Relaxed point defects in Hf3Sc4O12 (P-1)

Each is one defect in a periodic cell, named by the atoms that it adds and removes. Nearby atoms may have rearranged, and its site needn't be the most stable one. Unless it was free, the lattice is the bulk crystal's, which may come from another functional.

O in place of one Sc atom (Hf18O73Sc23, charge -2, atomic moments summing to 0.9 μB), loosely relaxed in r2SCAN:
114
Lattice="6.1869 7.2002 -5.9115 -8.2285 4.8422 5.935 3.1218 3.6637 11.8562" pbc="T T T"
O 5.514 7.341 -3.929
O 3.397 5.587 -3.406
O 4.097 9.139 -2.501
Hf 6.148 8.485 -2.284
Sc 1.916 5.54 -1.858
O 2.158 3.64 -1.08
O 1.275 9.623 -1.125
Sc 3.03 8.507 -0.829
O 3.23 6.429 -0.535
O 0.277 2.025 -0.366
O -0.65 8.039 -0.358
O 5.44 7.993 -0.408
Hf -1.004 6.048 0.003
O -0.096 11.37 0.209
O 3.881 10.062 0.344
O 0.915 5.595 0.567
Sc 1.146 3.562 0.811
Sc 6.342 9.555 0.834
Sc 0.34 9.509 0.882
O 2.103 8.37 1.07
Sc 2.319 6.497 1.835
O -1.791 6.114 1.914
O 4.433 6.213 1.918
Hf -1.98 3.732 2.308
Hf -2.976 9.622 2.3
Hf 3.206 9.822 2.317
O -0.967 8.875 2.422
O 0.053 3.048 2.504
O 2.365 4.41 2.5
O 5.231 9.003 2.497
O 1.307 10.287 2.632
O 0.799 6.45 3.358
O -3.131 7.82 3.411
O 3.094 7.935 3.466
Hf -1.092 7.145 3.636
Hf 5.102 7.223 3.616
O -0.402 12.333 3.815
O -1.264 4.782 4.015
Sc 0.862 4.434 4.098
O -2.347 10.426 4.074
Sc -0.123 10.366 4.094
O 3.901 10.686 4.092
Sc -5.366 4.351 4.177
Sc 6.039 10.427 4.16
O 1.144 2.556 4.85
O 6.322 8.52 4.841
O 0.119 8.457 4.86
Sc -4.233 7.308 5.043
Sc 1.929 7.38 5.068
O -3.895 5.311 5.225
O 2.268 5.335 5.289
O 1.187 11.246 5.545
O 4.522 6.835 5.566
O -1.76 6.885 5.587
Hf 4.139 4.845 5.929
Hf -3.067 10.801 5.922
Hf -8.157 4.854 5.986
Hf -2.075 4.87 5.97
Hf 3.142 10.847 5.985
O 2.823 8.845 6.321
O -0.059 4.431 6.419
O -3.571 8.823 6.356
O -1.17 10.34 6.545
O 5.09 10.391 6.488
Sc -0.772 8.311 6.787
Sc 5.383 8.33 6.771
O -5.322 7.124 7.017
O 0.989 7.182 7.027
O -0.109 13.205 7.046
O -5.997 6.009 7.524
Sc 0.24 11.297 7.743
Sc 6.465 11.311 7.748
O 3.35 5.087 7.792
Sc 1.207 5.302 7.813
O -2.586 4.869 7.908
O 2.409 10.979 7.912
Hf -3.985 8.502 8.346
Hf 2.205 8.497 8.253
O -1.963 7.766 8.408
O 4.225 7.777 8.418
O 1.308 3.268 8.461
O 0.333 9.262 8.486
O 4.957 11.226 9.295
O -1.243 11.282 9.333
O -0.221 5.259 9.394
O 2.04 6.745 9.388
O 1.044 12.748 9.385
O -4.101 6.864 9.52
Hf -2.164 5.999 9.552
Hf 4.053 5.978 9.557
Hf 3.114 12.052 9.579
O -3.288 9.587 9.93
Sc -1.153 9.234 10.039
O 2.891 9.485 9.971
O -0.906 7.336 10.781
Sc -5.327 6.121 11.026
Sc 0.896 6.172 11.048
Sc -0.144 12.215 11.018
O 0.191 10.151 11.313
O 1.202 4.116 11.399
O -2.735 5.638 11.522
O 1.799 7.7 12.227
O 0.631 13.749 12.224
O -4.433 7.694 12.278
O -2.146 9.215 12.361
Sc -1.849 7.162 12.696
O -0.055 6.019 12.945
O -1.094 11.989 12.944
Sc -0.822 10.101 13.697
Hf -5.061 7.312 14.181
O -3.017 6.628 14.38
O -0.74 8.087 14.352
O -2.311 10.073 15.237
O -4.442 8.477 15.811

O in place of one Sc atom (Hf18O73Sc23, charge -4, atomic moments summing to 0.9 μB), loosely relaxed in r2SCAN:
114
Lattice="6.1869 7.2002 -5.9115 -8.2285 4.8422 5.935 3.1218 3.6637 11.8562" pbc="T T T"
O 5.489 7.367 -3.936
O 3.346 5.587 -3.393
O 4.066 9.134 -2.503
Hf 6.164 8.471 -2.308
Sc 1.857 5.55 -1.804
O 2.081 3.641 -1.12
O 1.219 9.649 -1.12
Sc 2.985 8.559 -0.835
O 3.22 6.491 -0.577
O -0.67 8.03 -0.367
O 5.464 8.016 -0.431
O 0.256 1.993 -0.319
Hf -2.011 12.019 0.083
O -0.118 11.418 0.306
O 3.855 10.089 0.36
O 0.893 5.578 0.498
Sc 1.256 3.485 0.84
Sc 6.366 9.482 0.821
Sc 0.255 9.53 0.86
O 2.025 8.383 1.07
Sc 2.219 6.484 1.847
O -1.854 6.12 1.899
O 4.358 6.125 1.883
Hf -2.033 3.748 2.337
Hf -3.044 9.594 2.319
Hf 3.221 9.703 2.314
O -1.002 8.895 2.44
O 5.207 8.862 2.426
O 0.013 3.035 2.495
O 2.257 4.498 2.543
O 1.277 10.228 2.693
O 0.712 6.449 3.352
O -3.226 7.842 3.379
O 3.041 7.809 3.413
Hf 5.029 7.116 3.636
Hf -1.168 7.152 3.608
O -0.35 12.337 3.663
O -2.383 10.501 4.033
Sc 0.786 4.416 4.137
O -1.344 4.789 4.055
O 3.879 10.312 4.162
Sc -0.223 10.385 4.22
Sc -5.374 4.385 4.251
Sc 5.977 10.345 4.251
O 1.199 2.509 4.792
O 0.09 8.432 4.881
O 6.261 8.429 4.857
Sc 1.927 7.365 5.081
O 2.235 5.323 5.235
Sc -4.3 7.296 5.185
O -3.895 5.271 5.316
O -1.943 6.956 5.447
O 1.18 11.283 5.516
O 4.384 6.875 5.617
O 7.354 11.26 5.573
Hf 4.058 4.864 5.942
Hf -3.077 10.827 5.908
Hf 3.142 10.871 5.942
Hf -2.044 4.951 6.11
O -3.501 8.902 6.244
O -0.021 4.275 6.291
O 2.779 8.887 6.34
O -1.138 10.376 6.426
O 5.07 10.387 6.503
Sc -0.806 8.161 6.804
Sc 5.317 8.317 6.789
O 1.095 7.159 6.991
O -5.263 7.298 7.031
O -0.07 13.23 7.017
O -1.084 6.117 7.586
Sc 0.234 11.296 7.684
O 3.282 4.978 7.828
Sc 6.436 11.313 7.764
Sc 0.862 5.318 7.9
O 2.381 11.035 7.89
O -2.877 4.656 8.086
Hf 2.168 8.469 8.238
Hf -4.126 8.588 8.196
O 4.157 7.721 8.411
O 0.308 9.251 8.427
O 1.219 3.259 8.492
O -2.098 8.147 8.454
O 4.898 11.245 9.297
O -1.269 11.303 9.258
Hf -2.125 6.247 9.392
O 1.939 6.697 9.416
O 1.008 12.811 9.398
O -4.071 6.966 9.485
Hf 3.971 5.944 9.573
Hf 3.059 12.087 9.554
O -0.339 5.119 9.67
O 2.838 9.47 9.95
Sc -1.246 9.319 10.013
O -3.381 9.749 9.964
O -0.932 7.403 10.72
Sc -5.276 6.143 10.933
Sc -0.169 12.213 11
Sc 0.826 6.128 11.105
O 0.183 10.186 11.242
O -2.729 5.627 11.385
Hf 2.074 9.683 11.837
O -4.395 7.685 12.246
O 1.679 7.706 12.24
O 0.617 13.708 12.245
O -2.181 9.245 12.351
Sc -1.941 7.178 12.649
O -1.162 11.977 12.931
O -0.154 6.015 12.958
Sc -0.909 10.109 13.76
Hf -5.1 7.395 14.157
O -3.061 6.653 14.356
O -0.794 8.094 14.368
O -2.374 10.045 15.289
O -4.478 8.45 15.855

O in place of one Hf atom (Hf17O73Sc24, charge +2, atomic moments summing to 1.7 μB), loosely relaxed in r2SCAN:
114
Lattice="6.1869 7.2002 -5.9115 -8.2285 4.8422 5.935 3.1218 3.6637 11.8562" pbc="T T T"
O 5.287 7.151 -3.869
O 3.309 5.549 -3.342
O 4.041 9.054 -2.467
Hf 6.064 8.294 -2.303
Sc 1.847 5.497 -1.789
O 1.116 9.655 -1.113
O 1.982 3.54 -1.02
Sc 2.913 8.498 -0.804
O 3.22 6.44 -0.517
O 0.156 1.814 -0.366
O 5.427 8.037 -0.347
O -0.76 8.057 -0.307
Hf 5.155 6.032 0.034
Hf -1.024 6.034 0.055
O 3.735 10.047 0.425
O -1.988 10.084 0.399
O 0.905 5.546 0.556
Sc 0.248 9.561 0.808
Sc 1.226 3.501 0.941
Sc 6.397 9.489 0.851
O 1.914 8.345 1.105
O 4.376 6.128 1.947
Sc 2.211 6.458 1.883
O -1.789 6.204 1.96
Hf -1.998 3.609 2.328
Hf 3.142 9.63 2.34
Hf -2.941 9.851 2.329
O 0.029 2.866 2.476
O 2.301 4.417 2.541
O -0.939 9.015 2.498
O 5.206 8.962 2.513
O 1.293 10.507 2.483
O 0.709 6.417 3.412
O 3.041 7.871 3.446
O -0.249 12.457 3.421
O -3.132 8.023 3.491
Hf 5.095 7.15 3.647
Hf -1.146 7.271 3.624
Sc -5.38 4.34 3.887
O 3.835 10.662 3.999
Sc 0.829 4.369 4.106
O -1.348 4.571 4.054
Sc 5.952 10.324 4.051
Sc -0.14 10.41 4.14
O -2.242 10.729 4.097
O 6.354 8.51 4.833
O 1.114 2.476 4.855
O 0.096 8.507 4.87
Sc 1.872 7.339 5.108
Sc -4.336 7.43 5.079
O 2.203 5.292 5.308
O 1.209 11.337 5.42
O -4.142 5.209 5.462
O -1.826 6.798 5.54
O 4.514 6.848 5.573
Hf 4.122 4.85 5.902
Hf 3.152 10.857 5.939
O -5.455 4.747 6.024
Hf -1.975 4.798 5.987
O -3.424 8.885 6.291
O 2.807 8.859 6.297
O 5.174 10.427 6.35
O -0.12 4.384 6.515
O -1.133 10.386 6.506
Sc -0.84 8.333 6.777
Sc 5.402 8.345 6.785
O 0.939 7.182 7.04
O -0.101 13.185 7.042
O -5.193 7.224 7.062
O 3.301 5.205 7.721
Sc 1.218 5.32 7.841
Sc 0.237 11.28 7.75
O -2.785 5.091 7.868
O 2.395 10.967 7.853
Sc 6.364 11.276 7.876
Sc -4.883 5.416 7.979
Hf 2.199 8.511 8.239
Hf -4.004 8.58 8.234
O -1.999 7.827 8.431
O 4.204 7.788 8.42
O 1.327 3.256 8.488
O 0.311 9.264 8.479
O -1.237 11.293 9.336
O 2.049 6.742 9.419
O -4.143 6.794 9.441
O 4.905 11.208 9.378
O 1.048 12.732 9.377
O -0.237 5.218 9.46
Hf 4.081 5.893 9.46
Hf -2.102 6.067 9.571
Hf 3.046 11.982 9.578
O -3.306 9.599 9.933
Sc -1.173 9.286 10.023
O 2.834 9.566 9.977
O -0.911 7.394 10.773
Sc 0.824 6.345 11.026
Sc -0.107 12.217 11.008
Sc -5.331 6.212 11.077
O 1.436 4.219 11.346
O 0.151 10.158 11.372
O -2.707 5.658 11.479
O 2.76 4.181 11.621
O -4.423 7.695 12.285
O 1.795 7.693 12.262
O -2.177 9.251 12.404
Sc -1.868 7.179 12.677
O -0.054 5.971 12.918
O -0.939 12.158 12.923
Sc -0.779 10.206 13.636
Hf -5.042 7.284 14.202
O -2.988 6.531 14.311
O -0.717 8.11 14.315
O -2.204 10.165 15.218
O -4.217 8.545 15.566

O in place of one Hf atom (Hf17O73Sc24, charge +4, atomic moments summing to 1.7 μB), loosely relaxed in r2SCAN:
114
Lattice="6.1869 7.2002 -5.9115 -8.2285 4.8422 5.935 3.1218 3.6637 11.8562" pbc="T T T"
O 5.584 7.511 -4.355
O 3.433 5.661 -3.413
O 4.131 8.987 -2.485
Hf 6.185 8.425 -2.19
Sc 1.842 5.495 -1.787
O 1.086 9.645 -1.097
O 1.934 3.497 -1.002
Sc 2.887 8.525 -0.815
O 3.217 6.469 -0.545
O -0.773 8.036 -0.287
O 5.505 8.044 -0.309
Hf 5.153 6.035 -0.047
O -2.047 9.967 0.428
O 3.706 10.055 0.387
O 0.164 0.519 0.46
O 0.916 5.558 0.516
Sc 0.232 9.514 0.827
Sc 6.452 9.472 0.876
Sc 1.224 3.552 0.95
O 1.913 8.343 1.09
Sc 2.246 6.46 1.838
O 4.415 6.106 1.877
O -1.784 6.119 1.954
Hf -1.979 3.681 2.312
Hf 3.128 9.63 2.313
O 5.196 8.929 2.442
Hf -2.973 9.59 2.353
O 0.053 2.947 2.521
O -3.85 4.445 2.503
O 2.333 4.443 2.53
O -0.944 8.943 2.548
O 1.265 10.495 2.471
O 0.766 6.403 3.401
O 3.06 7.85 3.409
O -0.222 12.472 3.424
O -3.127 7.925 3.479
Hf 5.082 7.118 3.62
Hf -1.086 7.155 3.658
Sc -5.39 4.337 3.923
Sc 5.936 10.291 3.901
O -2.346 10.911 3.879
O 3.835 10.604 4.002
Sc 0.868 4.411 4.098
O -1.317 4.651 4.058
Sc -0.197 10.383 4.108
O 6.272 8.472 4.811
O 1.163 2.49 4.857
O 0.17 8.484 4.855
Sc 1.97 7.344 5.119
Sc -4.393 7.401 5.101
O 2.195 5.28 5.366
O 1.193 11.328 5.358
O -4.097 5.232 5.453
O -1.749 6.802 5.58
O 4.447 6.838 5.559
O 6.512 10.964 5.841
Hf 4.136 4.835 5.896
Hf 3.037 10.889 5.878
O -5.405 4.787 6.021
Hf -1.955 4.797 6.003
O -3.448 8.892 6.213
O 2.933 8.887 6.353
O -1.113 10.381 6.35
O 5.196 10.495 6.376
O -0.109 4.347 6.53
Sc -0.764 8.334 6.749
Sc 5.372 8.28 6.771
O -0.04 13.192 7.033
O -5.196 7.234 7.069
O 1.026 7.192 7.052
O 3.343 5.163 7.745
Sc 0.219 11.282 7.732
Sc 1.249 5.307 7.8
O 2.384 11.047 7.815
O -2.774 5.057 7.882
Sc -4.863 5.416 7.986
Sc 6.354 11.375 7.952
Hf -3.976 8.607 8.191
Hf 2.234 8.474 8.268
O -1.971 7.853 8.401
O 0.341 9.275 8.436
O 1.342 3.245 8.484
O 4.25 7.789 8.455
O -1.235 11.279 9.293
O -0.221 5.216 9.403
O -4.111 6.819 9.424
O 4.89 11.217 9.363
O 1.03 12.742 9.401
Hf 4.038 5.81 9.524
Hf -2.077 6.101 9.536
O 2.077 6.69 9.496
Hf 3.013 11.983 9.577
O -3.302 9.621 9.916
Sc -1.151 9.27 9.994
O 2.841 9.589 9.955
O -0.881 7.371 10.773
Sc -0.16 12.202 10.987
Sc -5.252 6.226 11.079
Sc 0.76 6.201 11.078
O 0.153 10.152 11.341
O -2.71 5.656 11.445
O 2.99 5.376 11.683
Hf 2.075 9.665 11.888
O 1.797 7.659 12.238
O -4.374 7.687 12.297
O -2.164 9.232 12.385
Sc -1.897 7.182 12.683
O -1.036 12.071 12.928
O -0.08 6.039 12.997
Sc -0.808 10.125 13.655
Hf -5.011 7.297 14.231
O -2.998 6.555 14.338
O -2.233 10.142 15.23
O -4.262 8.535 15.685

O in place of one Hf atom (Hf17O73Sc24, charge -2), loosely relaxed in r2SCAN:
114
Lattice="6.1869 7.2002 -5.9115 -8.2285 4.8422 5.935 3.1218 3.6637 11.8562" pbc="T T T"
Hf 6.148 7.187 -5.849
O 5.248 7.038 -4.068
O 3.286 5.518 -3.286
O 3.904 9.171 -2.497
O 1.775 7.556 -2.417
Sc 1.835 5.535 -1.744
O 2.134 3.622 -1.08
O 1.148 9.743 -1.059
Sc 3.095 8.525 -0.77
O 3.199 6.422 -0.446
O -0.625 7.976 -0.393
O 0.306 1.991 -0.289
O 5.259 8.046 -0.1
Hf 5.181 6.079 -0.024
O 3.702 10.125 0.435
O 0.905 5.544 0.486
O -0.119 11.616 0.591
Sc 6.37 9.405 0.796
Sc 0.156 9.53 0.835
Sc 1.232 3.5 0.892
O 1.957 8.385 1.138
Sc 2.279 6.466 1.776
O -1.78 6.268 1.869
O 4.423 6.113 1.964
Hf -1.999 3.609 2.322
Hf 3.147 9.695 2.349
Hf -2.99 9.783 2.294
O -0.014 3.423 2.424
O -3.861 4.478 2.508
O 2.373 4.475 2.534
O -0.958 8.97 2.503
O 5.216 8.996 2.51
O 1.309 10.523 2.593
O 0.765 6.427 3.395
O -3.14 7.872 3.458
O 3.066 7.906 3.459
O -0.104 12.471 3.542
O 0.872 1.411 3.622
Hf -1.133 7.185 3.621
Hf 5.096 7.209 3.618
Sc 0.763 4.418 4.02
O -1.423 4.84 3.994
Sc -5.306 4.41 4.1
Sc 6.03 10.399 4.062
O -2.306 10.493 4.093
O 3.883 10.705 4.05
Sc -0.227 10.373 4.181
O 1.328 2.383 4.659
O 6.314 8.517 4.846
O 0.136 8.498 4.852
Sc 1.893 7.334 5.085
Sc -4.292 7.411 5.105
O 2.214 5.281 5.392
O -4.005 5.343 5.472
O 1.229 11.24 5.47
O 4.484 6.846 5.559
O -1.69 6.86 5.608
Hf -2.038 4.864 5.924
Hf 4.158 4.862 5.926
Hf 3.18 10.821 5.99
O -0.072 4.265 6.295
O 2.789 8.844 6.333
O -3.384 8.873 6.32
O -1.095 10.43 6.457
O 5.1 10.392 6.529
Sc 5.378 8.337 6.819
Sc -0.821 8.369 6.767
O 0.936 7.141 7.012
O -0.011 13.217 6.995
O -5.22 7.221 7.054
Sc 1.231 5.231 7.695
Sc -4.877 5.322 7.664
O 3.369 4.926 7.847
Sc 0.277 11.319 7.76
O -2.769 5.04 7.853
O 2.426 11.099 7.881
Sc 6.41 11.312 7.956
Hf -3.999 8.572 8.237
Hf 2.177 8.395 8.257
O 1.306 3.227 8.411
O 4.176 7.673 8.394
O -1.956 7.83 8.418
O 0.335 9.275 8.443
O -0.274 5.242 9.245
O -1.259 11.289 9.291
O 2.024 6.64 9.358
O -4.101 6.769 9.37
O 1.031 12.804 9.381
Hf -2.114 6.056 9.536
Hf 4.046 5.937 9.604
Hf 3.098 12.111 9.588
O 2.82 9.405 9.927
Sc -1.166 9.252 10.016
O -3.299 9.526 9.971
O -0.93 7.331 10.757
Sc 0.845 6.145 11.017
Sc -0.13 12.226 11.017
Sc -5.029 6.092 11.107
O 1.236 4.116 11.161
O 0.168 10.184 11.271
O -2.816 5.669 11.471
Hf 2.078 9.65 11.842
O -4.361 7.698 12.248
O 1.597 7.703 12.153
O 0.895 13.638 12.179
O -2.13 9.265 12.389
Sc -1.834 7.201 12.696
O -0.13 5.947 12.907
O -1.054 12.079 12.943
Sc -0.785 10.179 13.717
Hf -5.023 7.384 14.18
O -2.99 6.671 14.352
O -2.293 10.095 15.259
O -4.337 8.405 15.887

O in place of one Hf atom (Hf17O73Sc24, charge -4), loosely relaxed in r2SCAN:
114
Lattice="6.1869 7.2002 -5.9115 -8.2285 4.8422 5.935 3.1218 3.6637 11.8562" pbc="T T T"
O 5.135 6.946 -4.02
O 3.237 5.448 -3.296
O 3.913 9.123 -2.522
Sc 1.833 5.485 -1.731
O 1.242 9.65 -1.115
O 2.164 3.582 -1.046
Sc 3.151 8.495 -0.789
O 3.257 6.382 -0.53
O -0.601 7.943 -0.407
O 0.313 2.018 -0.256
O 5.255 8.073 -0.1
Hf 5.227 6.109 -0.045
O 0.006 11.44 0.327
Hf -1.993 12.089 0.282
O 0.933 5.482 0.504
O 3.711 10.136 0.457
Sc 0.24 9.438 0.792
Sc 6.381 9.489 0.789
Sc 1.332 3.371 1.004
O 2.016 8.291 1.105
Sc 2.257 6.405 1.839
O 4.419 6.098 1.948
O -1.753 6.239 1.896
Hf 3.178 9.614 2.346
Hf -3.014 9.747 2.3
O -0.025 3.479 2.424
Hf -2.007 3.597 2.358
O -3.859 4.473 2.515
O -0.934 8.939 2.465
O 1.33 10.441 2.468
O 2.405 4.43 2.591
O 5.216 8.953 2.553
O -0.219 12.473 3.25
O 0.769 6.429 3.411
O -3.122 7.864 3.436
O 3.055 7.847 3.474
Hf -1.109 7.185 3.623
Hf 5.094 7.172 3.66
Sc -0.184 10.399 4.037
O 3.829 10.657 4.021
Sc 0.765 4.342 4.092
O -1.427 4.79 4.057
O -2.265 10.462 4.085
Sc -5.352 4.381 4.17
Sc 6.015 10.396 4.167
O 0.132 8.545 4.844
O 6.31 8.495 4.888
O 1.271 2.632 4.976
Sc 1.87 7.34 5.123
Sc -4.223 7.427 5.105
O 1.199 11.39 5.245
O 2.203 5.33 5.424
O -4 5.363 5.435
O -1.692 6.887 5.591
O 4.448 6.86 5.605
Hf 4.122 4.85 5.945
Hf 3.085 10.877 5.928
Hf -2.061 4.903 5.987
O -3.221 8.908 6.318
O 2.707 8.879 6.354
O -0.154 4.39 6.487
O 5.041 10.367 6.462
O -1.061 10.508 6.502
Sc 5.351 8.321 6.838
Sc -0.872 8.441 6.752
O 0.888 7.158 7.048
O -4.987 7.286 7.032
O -0.033 13.237 7.068
Sc -4.995 5.296 7.571
Sc 1.185 5.256 7.797
O 2.376 11.159 7.839
Sc 0.246 11.374 7.841
O 3.353 4.917 7.864
O -2.826 5.167 7.878
Sc 6.352 11.278 7.899
O -7.007 5.937 7.962
Hf -3.918 8.633 8.242
Hf 2.139 8.379 8.274
O 4.138 7.646 8.41
O 1.29 3.251 8.489
O -1.933 7.877 8.454
O 0.332 9.306 8.481
O -1.239 11.309 9.344
O -0.311 5.235 9.367
O 2 6.62 9.392
O 4.868 11.147 9.38
O 1.04 12.82 9.43
O -4.099 6.933 9.509
Hf 4.044 5.898 9.635
Hf -2.166 6.103 9.58
Hf 3.113 12.097 9.567
O 2.804 9.388 9.936
O -3.27 9.646 9.99
Sc -1.144 9.275 10.071
O -0.935 7.377 10.787
Sc -5.374 6.295 10.998
Sc 0.81 6.124 11.062
Sc -0.11 12.249 11.062
O 1.268 4.108 11.281
O 0.191 10.196 11.326
O -2.672 5.642 11.519
Hf 2.106 9.603 11.869
O 1.534 7.702 12.171
O 0.896 13.657 12.223
O -4.341 7.684 12.277
O -2.147 9.283 12.4
Sc -1.86 7.205 12.717
O -0.162 5.941 12.932
O -1.061 12.053 12.953
Sc -0.785 10.145 13.724
Hf -5.036 7.408 14.213
O -3.009 6.699 14.404
O -2.295 10.079 15.26
O -4.387 8.467 15.937

O in place of one Hf atom (Hf17O73Sc24, charge -6), loosely relaxed in r2SCAN:
114
Lattice="6.1869 7.2002 -5.9115 -8.2285 4.8422 5.935 3.1218 3.6637 11.8562" pbc="T T T"
O 5.137 6.946 -4.047
O 3.267 5.419 -3.238
O 3.907 9.136 -2.5
O 1.765 7.463 -2.409
Sc 1.821 5.458 -1.68
O 1.265 9.656 -1.109
O 2.142 3.523 -1.018
Sc 3.127 8.5 -0.77
O 3.232 6.381 -0.469
O -0.599 7.945 -0.409
O 5.261 8.082 -0.105
Hf -1.019 5.935 0.023
Hf 5.213 6.115 -0.043
Hf 0.069 0.123 0.212
O 0.036 11.398 0.342
O 0.917 5.512 0.481
O 3.692 10.133 0.454
Sc 0.226 9.443 0.833
Sc 6.392 9.509 0.77
Sc 1.294 3.182 0.975
O 2.018 8.302 1.12
Sc 2.257 6.382 1.788
O -1.778 6.238 1.905
O 4.424 6.11 1.955
Hf -2.976 9.766 2.291
O -0.042 3.516 2.412
Hf -2.017 3.615 2.369
Hf 3.149 9.665 2.359
O -0.968 8.916 2.464
O 5.221 8.99 2.542
O 1.287 10.396 2.542
O 2.398 4.411 2.558
O 0.764 6.432 3.384
O -3.132 7.862 3.446
O 3.075 7.876 3.479
Hf -1.124 7.181 3.631
Hf 5.116 7.2 3.643
O 0.007 12.364 3.682
Sc 0.772 4.348 4.068
O -1.42 4.799 4.073
Sc 6.041 10.412 4.115
O -2.28 10.479 4.091
O 3.834 10.641 4.078
Sc -5.342 4.39 4.175
Sc -0.182 10.474 4.195
O 0.114 8.516 4.844
O 6.332 8.519 4.872
O 1.326 2.682 5.012
Sc -4.219 7.405 5.116
Sc 1.852 7.36 5.079
O -3.96 5.368 5.299
O 2.223 5.358 5.4
O 4.533 6.84 5.602
O -1.732 6.89 5.606
O 1.205 11.254 5.672
Hf 4.14 4.845 5.912
Hf -2.119 4.905 6.008
Hf 3.161 10.846 6.004
O 2.766 8.839 6.315
O -3.263 8.921 6.302
O -0.178 4.403 6.478
O -1.098 10.485 6.488
O 5.077 10.345 6.558
Sc -0.875 8.418 6.742
Sc 5.402 8.316 6.847
O 0.876 7.188 6.987
O -4.918 7.234 7.066
O -0.037 13.256 7.096
O -7.129 6.11 7.413
Sc 1.177 5.289 7.743
Sc 0.328 11.347 7.735
O 3.346 4.932 7.826
Sc -5.285 5.34 7.821
O -2.865 5.087 7.913
Sc 6.378 11.275 7.945
O 2.477 11.013 7.958
Hf 2.144 8.427 8.235
Hf -3.93 8.622 8.231
O 4.156 7.673 8.395
O -1.936 7.851 8.427
O 0.326 9.309 8.446
O 1.311 3.282 8.466
O -0.313 5.238 9.338
O 1.939 6.659 9.251
O -1.234 11.325 9.303
O 1.078 12.816 9.399
O -4.084 6.956 9.544
Hf 4.009 5.94 9.552
Hf -2.177 6.092 9.572
Hf 3.139 12.119 9.595
O 2.801 9.276 9.981
O -3.258 9.629 9.974
Sc -1.135 9.288 10.054
O -0.947 7.377 10.767
Sc 0.904 6.111 11.036
Sc -5.346 6.234 11.048
Sc -0.085 12.268 11.035
O 1.225 4.077 11.261
O 3.104 5.821 11.344
O 0.207 10.223 11.273
O -2.697 5.625 11.516
O 1.438 7.744 12.195
O 0.913 13.68 12.202
O -4.283 7.69 12.312
O -2.12 9.296 12.374
Sc -1.835 7.205 12.692
O -0.151 5.917 12.927
O -1.025 12.064 12.939
Sc -0.799 10.157 13.743
Hf -5.017 7.419 14.208
O -2.988 6.685 14.399
O -0.753 8.136 14.353
O -2.321 10.09 15.215
O -4.361 8.486 15.924

O in place of one Hf atom (Hf17O73Sc24, charge +3, atomic moments summing to 0.9 μB), loosely relaxed in r2SCAN:
114
Lattice="6.1869 7.2002 -5.9115 -8.2285 4.8422 5.935 3.1218 3.6637 11.8562" pbc="T T T"
O 5.538 7.635 -4.319
O 3.421 5.667 -3.42
O 4.121 8.997 -2.465
Hf 6.179 8.429 -2.18
Sc 1.851 5.482 -1.802
O 1.055 9.67 -1.098
O 1.938 3.486 -1.012
Sc 2.836 8.54 -0.8
O 3.213 6.475 -0.542
O -0.646 7.936 -0.346
O 5.523 8.042 -0.297
Hf 5.156 6.038 -0.058
O 3.689 10.056 0.387
O 0.129 0.525 0.501
O 0.932 5.527 0.515
O -2.121 9.942 0.54
Sc 0.048 9.496 0.8
Sc 6.456 9.467 0.886
Sc 1.237 3.54 0.95
O 1.88 8.34 1.094
Sc 2.248 6.466 1.827
O -1.748 6.087 1.948
O 4.423 6.103 1.872
Hf -1.972 3.681 2.313
Hf -2.962 9.603 2.312
Hf 3.078 9.621 2.293
O 5.19 8.93 2.44
O 1.232 10.51 2.444
O 0.06 2.963 2.533
O -3.843 4.446 2.495
O 2.342 4.442 2.534
O -0.928 8.922 2.605
O 0.772 6.398 3.404
O 3.056 7.846 3.402
O -0.226 12.488 3.418
O -3.114 7.869 3.458
Hf 5.101 7.126 3.614
Hf -1.087 7.144 3.668
Sc -5.384 4.34 3.91
Sc 5.915 10.291 3.895
O -2.338 10.921 3.875
O 3.81 10.587 3.997
Sc 0.871 4.41 4.092
O -1.32 4.646 4.07
Sc -0.198 10.38 4.097
O 6.28 8.488 4.815
O 1.165 2.494 4.866
O 0.19 8.487 4.875
Sc 1.974 7.337 5.113
Sc -4.384 7.396 5.075
O 1.196 11.336 5.338
O -4.081 5.249 5.428
O 2.198 5.27 5.364
O 4.443 6.843 5.546
O -1.725 6.799 5.601
O 6.503 10.988 5.829
Hf 4.141 4.839 5.892
Hf 3.032 10.89 5.87
O -5.403 4.846 5.99
Hf -1.954 4.795 6.01
O -3.444 8.896 6.193
O 2.931 8.888 6.349
O -1.112 10.382 6.363
O 5.192 10.52 6.374
O -0.113 4.336 6.545
Sc -0.752 8.338 6.759
Sc 5.366 8.288 6.767
O -0.031 13.188 7.039
O -5.18 7.246 7.067
O 1.028 7.179 7.055
O 3.345 5.169 7.736
Sc 1.251 5.298 7.806
O 2.374 11.045 7.809
Sc 0.207 11.281 7.764
O -2.785 5.069 7.881
Sc -4.871 5.418 7.976
Sc 6.363 11.375 7.956
Hf -3.966 8.619 8.181
Hf 2.238 8.451 8.264
O 4.253 7.769 8.443
O -1.971 7.865 8.401
O 1.347 3.242 8.494
O 0.348 9.269 8.453
O -1.235 11.278 9.293
O -0.236 5.216 9.394
O -4.113 6.83 9.423
O 4.893 11.216 9.363
O 1.042 12.752 9.42
Hf 4.043 5.795 9.519
Hf -2.08 6.122 9.529
O 2.074 6.666 9.494
Hf 3.023 11.974 9.562
O 2.854 9.526 9.934
O -3.297 9.623 9.917
Sc -1.14 9.302 10.035
O -0.867 7.374 10.77
Sc -5.254 6.228 11.073
Sc 0.761 6.179 11.081
Sc -0.083 12.297 11.097
O -2.704 5.659 11.436
O 0.172 10.187 11.379
O 2.998 5.356 11.665
Hf 2.097 9.637 11.867
O 1.807 7.626 12.233
O -4.376 7.691 12.293
O -2.151 9.231 12.366
Sc -1.888 7.185 12.677
O -0.084 6.042 13.003
O -1.096 12.054 12.95
Sc -0.779 10.129 13.646
Hf -5.006 7.288 14.231
O -2.992 6.557 14.318
O -2.235 10.137 15.21
O -4.258 8.53 15.675
